Relaxed surfaces of CdCs2Se2 (Ibam)

Miller indices refer to the conventional cell with roughly a = 7.6 Å, b = 14.4 Å, c = 7.0 Å. A slab's termination, or an adsorbate's site, needn't be the most stable one. Unless it was free, the lattice is the bulk crystal's, which may come from another functional.

A (010) slab (4 Cd, 8 Cs and 8 Se atoms), relaxed in r2SCAN+rVV10:
20
Lattice="6.9413 0 0 0 7.5432 0 0 0 27.8458" pbc="T T F"
Cs 3.471 1.365 8.189
Cs 0 6.178 8.189
Se 0 2.322 8.849
Se 3.471 5.222 8.849
Cd 1.735 3.772 10.312
Cd 5.206 3.772 10.312
Se 3.471 2.33 11.768
Se 0 5.213 11.768
Cs 0 1.264 12.435
Cs 3.471 6.28 12.435
Cs 3.471 2.508 15.411
Cs 0 5.035 15.411
Se 0 1.442 16.077
Se 3.471 6.102 16.077
Cd 1.735 0 17.534
Cd 5.206 0 17.534
Se 3.471 1.45 18.997
Se 0 6.093 18.997
Cs 0 2.407 19.656
Cs 3.471 5.137 19.656

A (110) slab (4 Cd, 8 Cs and 8 Se atoms), relaxed in r2SCAN+rVV10:
20
Lattice="6.9413 0 0 3.4706 8.1501 0 0 0 29.4797" pbc="T T F"
Cs 6.941 0.758 8.379
Se 3.471 0.638 9.46
Cs 6.941 5.144 10.178
Se 3.471 6.239 10.773
Cd 1.761 0.005 11.432
Cd 5.18 0.005 11.432
Se 6.941 1.981 11.952
Cs 3.471 3.09 12.523
Se 6.941 7.502 13.388
Cs 3.471 7.458 14.609
Cs 6.941 4.183 14.871
Se 3.471 4.139 16.092
Cs 3.471 0.401 16.956
Se 6.941 1.509 17.528
Cd 1.761 3.486 18.048
Cd 5.18 3.486 18.048
Se 6.941 5.402 18.706
Cs 3.471 6.497 19.301
Se 3.471 2.853 20.019
Cs 6.941 2.733 21.1

A (130) slab (6 Cd, 12 Cs and 12 Se atoms), relaxed in r2SCAN+rVV10:
30
Lattice="6.9413 0 0 3.4706 13.4248 0 0 0 30.7752" pbc="T T F"
Cs 6.941 5.902 8.289
Se 3.471 6.065 9.377
Se 6.941 8.431 10.927
Cs 3.471 9.561 10.851
Cd 1.742 6.41 11.401
Cd 5.2 6.41 11.401
Cs 3.471 3.156 11.69
Se 6.941 4.407 11.699
Cs 6.941 11.72 12.371
Se 3.471 6.83 13.41
Se 3.471 12.239 13.367
Cs 6.941 7.392 14.512
Se 3.471 1.248 14.841
Cs 6.941 2.52 14.772
Cd 5.167 12.715 15.388
Cd 8.715 12.715 15.388
Se 6.941 10.758 15.935
Cs 3.471 9.486 16.004
Cs 3.471 4.614 16.263
Se 6.941 5.176 17.366
Se 3.471 13.192 17.408
Cs 3.471 0.286 18.404
Se 3.471 7.598 19.076
Cs 6.941 8.85 19.085
Cd 1.729 5.596 19.375
Cd 5.212 5.596 19.375
Se 3.471 3.575 19.848
Cs 6.941 2.445 19.924
Se 6.941 5.94 21.398
Cs 3.471 6.104 22.486

A (100) slab (6 Cd, 12 Cs and 12 Se atoms), relaxed in r2SCAN+rVV10:
30
Lattice="6.9413 0 0 0 14.4498 0 0 0 28.9433" pbc="T T F"
Cs 0 5.156 8.373
Cs 3.471 9.294 8.373
Se 3.471 5.802 9.256
Se 0 8.648 9.256
Cd 1.735 7.225 10.745
Cd 5.206 7.225 10.745
Cs 0 2.098 12.012
Cs 3.471 12.352 12.012
Se 0 5.725 12.136
Se 3.471 8.725 12.136
Se 3.471 1.457 13.034
Se 0 12.993 13.034
Cs 3.471 5.038 13.153
Cs 0 9.411 13.153
Cd 1.735 0 14.472
Cd 5.206 0 14.472
Cs 0 5.038 15.79
Cs 3.471 9.411 15.79
Se 0 1.457 15.91
Se 3.471 12.993 15.91
Se 3.471 5.725 16.807
Se 0 8.725 16.807
Cs 3.471 2.098 16.931
Cs 0 12.352 16.931
Cd 1.735 7.225 18.198
Cd 5.206 7.225 18.198
Se 0 5.802 19.687
Se 3.471 8.648 19.687
Cs 3.471 5.156 20.571
Cs 0 9.294 20.571
